Relaxed crystal structures

BaAl3Sn (I4mm), relaxed in PBEsol:
{"group": "I4mm", "cell": {"a": 4.729, "c": 11.051}, "sites": [["Ba", "2a", 0, 0, 0], ["Al", "4b", 0, 0.5, 0.256], ["Al", "2a", 0, 0, 0.3682], ["Sn", "2a", 0, 0, 0.6179]]}

BaPtAl2 (Cmcm), relaxed in r2SCAN:
{"group": "Cmcm", "cell": {"a": 4.277, "b": 12.456, "c": 7.356}, "sites": [["Ba", "4c", 0, 0.0421, 0.25], ["Pt", "4c", 0, 0.7787, 0.25], ["Al", "8f", 0, 0.3087, 0.063]]}

Ba2MgAl3 (R-3m), relaxed in r2SCAN:
{"group": "R-3m", "cell": {"a": 6.157, "c": 15.018}, "sites": [["Ba", "6c", 0, 0, 0.3792], ["Mg", "3a", 0, 0, 0], ["Al", "9d", 0.5, 0, 0.5]]}

BaPdAl2 (Cmcm), relaxed in r2SCAN:
{"group": "Cmcm", "cell": {"a": 4.312, "b": 12.298, "c": 7.444}, "sites": [["Ba", "4c", 0, 0.0391, 0.25], ["Pd", "4c", 0, 0.7762, 0.25], ["Al", "8f", 0, 0.3079, 0.0639]]}

BaPd2Al2 (I4/mmm), relaxed in PBEsol:
{"group": "I4/mmm", "cell": {"a": 4.239, "c": 11.671}, "sites": [["Ba", "2a", 0, 0, 0], ["Al", "4d", 0, 0.5, 0.25], ["Pd", "4e", 0, 0, 0.3693]]}

BaPd2Al2 (I4/mmm), relaxed in r2SCAN:
{"group": "I4/mmm", "cell": {"a": 4.242, "c": 12.202}, "sites": [["Ba", "2a", 0, 0, 0], ["Al", "4d", 0, 0.5, 0.25], ["Pd", "4e", 0, 0, 0.363]]}

BaRh2Al2 (I4/mmm), relaxed in PBEsol:
{"group": "I4/mmm", "cell": {"a": 4.133, "c": 11.382}, "sites": [["Ba", "2a", 0, 0, 0], ["Al", "4d", 0, 0.5, 0.25], ["Rh", "4e", 0, 0, 0.3747]]}

BaPdAl (P4/nmm), relaxed in PBEsol:
{"group": "P4/nmm", "origin": 2, "cell": {"a": 4.262, "c": 8.772}, "sites": [["Ba", "2c", 0.25, 0.25, 0.6799], ["Al", "2a", 0.75, 0.25, 0], ["Pd", "2c", 0.25, 0.25, 0.1567]]}

BaPd2Al2 (P4/nmm), relaxed in PBEsol:
{"group": "P4/nmm", "origin": 2, "cell": {"a": 4.443, "c": 10.51}, "sites": [["Ba", "2c", 0.25, 0.25, 0.7462], ["Al", "2a", 0.75, 0.25, 0], ["Pd", "2c", 0.25, 0.25, 0.1258], ["Pd", "2b", 0.75, 0.25, 0.5], ["Al", "2c", 0.25, 0.25, 0.3858]]}
